Relaxed structures: Fm-3m K2S(110) on I-42d CuInSe2(110)

4 cells of K2S(110) on 3 of CuInSe2(110), with [001] along [1-11]; the film is strained by −3.5% and −3.8% in the plane and +3.3% along its normal. The learned potential PET-MAD placed the film on the substrate, for up to three pairs of terminations. DFT then relaxed up to 6 Å on each side of the interface, with the rest of the substrate held and the rest of the film rigid, and the same atoms of each slab alone.

The interface (33 Cu, 33 In, 56 K, 28 S and 66 Se atoms), relaxed in r2SCAN+rVV10:
216
Lattice="7.1032 0 0 -0.067 20.0671 0 0 0 53.76" pbc="T T F"
Se 2.552 0.927 7.134
Se 0.162 7.616 7.134
Se 4.876 14.305 7.134
Se 4.715 4.078 7.301
Se 2.325 10.767 7.301
Se 7.038 17.456 7.301
Cu 2.667 3.074 8.022
In 5.195 6.515 8.005
Cu 0.277 9.763 8.022
In 2.805 13.204 8.005
Cu 4.99 16.452 8.022
In 0.415 19.893 8.005
Cu 3.309 0.126 9.243
Cu 0.919 6.815 9.243
Cu 5.632 13.504 9.243
Se 1.193 4.343 9.346
Se 5.906 11.032 9.346
Se 3.516 17.721 9.346
In 5.916 3.265 9.448
In 3.526 9.954 9.448
In 1.136 16.643 9.448
Se 5.732 0.689 9.578
Se 3.342 7.378 9.578
Se 0.952 14.067 9.578
Se 2.285 0.762 11.347
Se 6.998 7.451 11.347
Se 4.608 14.14 11.347
In 2.359 3.377 11.47
Cu 4.705 6.684 11.454
In -0.031 10.066 11.47
Cu 2.314 13.372 11.454
In 4.682 16.756 11.47
Cu 7.028 20.061 11.454
Se 4.801 4.273 11.604
Se 2.411 10.962 11.604
Se 0.021 17.651 11.604
Se 5.988 0.937 13.395
Se 3.598 7.626 13.395
Se 1.207 14.315 13.395
In 3.552 0 13.518
Cu 5.908 3.345 13.518
In 1.161 6.689 13.518
Cu 3.518 10.034 13.518
In 5.875 13.378 13.518
Cu 1.128 16.723 13.518
Se 1.099 4.08 13.642
Se 5.812 10.769 13.642
Se 3.422 17.458 13.642
Se 4.65 4.08 15.441
Se 2.26 10.769 15.441
Se 6.973 17.458 15.441
In 0 0 15.564
Cu 2.357 3.345 15.564
In 4.713 6.689 15.564
Cu -0.034 10.034 15.564
In 2.323 13.378 15.564
Cu 4.68 16.723 15.564
Se 2.436 0.937 15.688
Se 0.046 7.626 15.688
Se 4.759 14.315 15.688
Se 1.241 4.282 17.486
Se 5.954 10.971 17.486
Se 3.564 17.66 17.486
Cu 3.552 0 17.61
In 5.908 3.345 17.61
Cu 1.161 6.689 17.61
In 3.518 10.034 17.61
Cu 5.875 13.378 17.61
In 1.128 16.723 17.61
Se 5.845 0.735 17.733
Se 3.455 7.424 17.733
Se 1.065 14.113 17.733
Se 2.294 0.735 19.532
Se 7.007 7.424 19.532
Se 4.617 14.113 19.532
Cu 0 0 19.655
In 2.357 3.345 19.655
Cu 4.713 6.689 19.655
In -0.034 10.034 19.655
Cu 2.323 13.378 19.655
In 4.68 16.723 19.655
Se 4.793 4.282 19.779
Se 2.403 10.971 19.779
Se 0.012 17.66 19.779
Se 5.988 0.937 21.578
Se 3.598 7.626 21.578
Se 1.207 14.315 21.578
In 3.552 0 21.701
Cu 5.908 3.345 21.701
In 1.161 6.689 21.701
Cu 3.518 10.034 21.701
In 5.875 13.378 21.701
Cu 1.128 16.723 21.701
Se 1.099 4.08 21.825
Se 5.812 10.769 21.825
Se 3.422 17.458 21.825
Se 2.223 10.814 23.548
Se 4.664 4.048 23.617
Se 6.93 17.447 23.6
In 4.661 6.636 23.736
In -0.042 20.038 23.7
Se 2.402 1.018 23.788
Cu 7.056 10.002 23.835
In 2.278 13.439 23.808
Se 4.745 14.318 23.839
Cu 4.643 16.704 23.757
Cu 2.311 3.464 23.865
Se 0.006 7.565 23.916
In 3.616 10.038 25.621
Se 5.893 11.224 25.576
Cu 3.422 19.965 25.575
In 6.087 3.349 25.694
Se 3.482 17.587 25.65
Se 5.753 0.754 25.779
Se 3.332 7.43 25.84
Cu 5.955 13.703 25.781
In 0.994 16.776 25.832
Se 1.38 4.32 25.94
Se 1.166 14.188 26.027
Cu 0.953 6.772 26.105
In 0.391 9.539 26.683
Cu 0.214 19.822 27.095
Cu 4.935 6.439 27.227
Se 2.419 0.485 27.591
Se 2.36 10.886 27.695
Se 4.96 4.154 27.868
Se 4.972 14.202 27.882
In 2.586 2.986 28.007
In 4.37 16.749 27.978
Se 6.884 17.689 28.018
Se 6.807 7.524 28.071
Cu 3.366 12.835 28.818
K 0.979 14.888 29.429
K 4.894 0.255 29.671
K 4.513 9.83 30.129
S 3.313 17.45 30.098
K 0.748 5.428 30.322
K 1.219 19.854 30.432
S 2.471 2.824 30.481
K 0.947 9.924 30.541
K 4.458 5.236 30.749
S 2.619 12.536 30.818
S 2.751 7.58 30.916
K 4.632 14.815 30.947
S 6.471 0 32.968
K 4.516 2.454 33.116
K 1.123 17.438 33.1
K 4.586 17.654 33.126
K 1.03 2.603 33.204
S 6.288 4.988 33.231
S 6.333 10.07 33.186
K 4.542 7.611 33.335
K 4.496 12.444 33.307
K 0.962 12.604 33.295
S 6.332 15.123 33.341
K 0.995 7.527 33.355
K 1.002 0.006 35.9
K 4.647 0.013 35.9
S 2.817 2.517 35.902
K 0.986 5.022 35.9
K 4.63 5.03 35.9
S 2.8 7.534 35.902
K 0.969 10.039 35.9
K 4.613 10.047 35.9
S 2.783 12.55 35.902
K 0.952 15.056 35.9
K 4.596 15.063 35.9
S 2.766 17.567 35.902
S 6.377 0.008 38.592
K 1.087 2.522 38.59
K 4.545 2.514 38.59
S 6.36 5.025 38.592
K 1.07 7.538 38.59
K 4.529 7.531 38.59
S 6.343 10.042 38.592
K 4.512 12.547 38.59
K 1.053 12.555 38.59
S 6.326 15.059 38.592
K 1.036 17.572 38.59
K 4.495 17.564 38.59
K 1.002 0.006 41.281
K 4.647 0.013 41.281
S 2.817 2.517 41.282
K 0.986 5.022 41.281
K 4.63 5.03 41.281
S 2.8 7.534 41.282
K 0.969 10.039 41.281
K 4.613 10.047 41.281
S 2.783 12.55 41.282
K 0.952 15.056 41.281
K 4.596 15.063 41.281
S 2.766 17.567 41.282
K 1.08 2.521 43.917
K 4.551 2.515 43.922
K 1.063 7.538 43.917
K 4.534 7.532 43.922
K 4.517 12.549 43.922
K 1.047 12.555 43.917
K 1.03 17.572 43.917
K 4.5 17.565 43.922
S 6.373 0.01 44.027
S 6.357 5.027 44.027
S 6.34 10.044 44.027
S 6.323 15.061 44.027
S 2.807 2.519 46.487
S 2.791 7.536 46.487
S 2.774 12.553 46.487
S 2.757 17.569 46.487
K 4.54 0.018 46.648
K 4.523 5.035 46.648
K 4.506 10.052 46.648
K 4.489 15.068 46.648
K 1.097 0.007 46.656
K 1.08 5.024 46.656
K 1.064 10.041 46.656
K 1.047 15.057 46.656

The strained slab of Fm-3m K2S(110) alone (56 K and 28 S atoms), relaxed in r2SCAN+rVV10:
84
Lattice="7.1032 0 0 -0.067 20.0671 0 0 0 30.24" pbc="T T F"
K 1.101 0.021 7.053
K 4.543 0.01 7.076
K 1.079 5.015 7.067
K 4.525 5.046 7.066
K 1.052 10.044 7.055
K 4.492 10.05 7.077
K 1.043 15.062 7.063
K 4.484 15.067 7.087
S 2.825 2.524 7.231
S 2.779 7.536 7.227
S 2.764 12.555 7.232
S 2.75 17.573 7.235
S 6.377 0.011 9.688
S 6.359 5.029 9.69
S 6.334 10.044 9.687
S 6.322 15.059 9.693
K 1.079 2.519 9.792
K 4.563 2.516 9.79
K 1.054 7.543 9.794
K 4.534 7.529 9.789
K 1.038 12.55 9.799
K 4.52 12.553 9.784
K 1.02 17.574 9.799
K 4.506 17.565 9.786
K 1.004 0.006 12.43
K 4.648 0.013 12.43
S 2.818 2.517 12.432
K 0.987 5.023 12.43
K 4.631 5.03 12.43
S 2.801 7.534 12.432
K 0.97 10.04 12.43
K 4.615 10.047 12.43
S 2.785 12.551 12.432
K 0.953 15.056 12.43
K 4.598 15.064 12.43
S 2.768 17.567 12.432
S 6.378 0.009 15.122
K 1.088 2.522 15.121
K 4.547 2.514 15.121
S 6.361 5.026 15.122
K 1.071 7.539 15.121
K 4.53 7.531 15.121
S 6.345 10.042 15.122
K 4.513 12.548 15.121
K 1.055 12.556 15.121
S 6.328 15.059 15.122
K 1.038 17.572 15.121
K 4.497 17.565 15.121
K 1.004 0.006 17.811
K 4.648 0.013 17.811
S 2.818 2.517 17.813
K 0.987 5.023 17.811
K 4.631 5.03 17.811
S 2.801 7.534 17.813
K 0.97 10.04 17.811
K 4.615 10.047 17.811
S 2.785 12.551 17.813
K 0.953 15.056 17.811
K 4.598 15.064 17.811
S 2.768 17.567 17.813
K 1.082 2.522 20.448
K 1.065 7.538 20.448
K 1.048 12.555 20.448
K 1.032 17.572 20.448
K 4.552 2.515 20.452
K 4.535 7.532 20.452
K 4.519 12.549 20.452
K 4.502 17.566 20.452
S 6.375 0.011 20.558
S 6.358 5.028 20.558
S 6.341 10.044 20.558
S 6.325 15.061 20.558
S 2.809 2.52 23.018
S 2.792 7.536 23.018
S 2.775 12.553 23.018
S 2.759 17.57 23.018
K 1.099 0.007 23.187
K 4.541 0.018 23.178
K 1.082 5.024 23.187
K 4.524 5.035 23.178
K 1.065 10.041 23.187
K 4.508 10.052 23.178
K 1.048 15.058 23.187
K 4.491 15.069 23.178
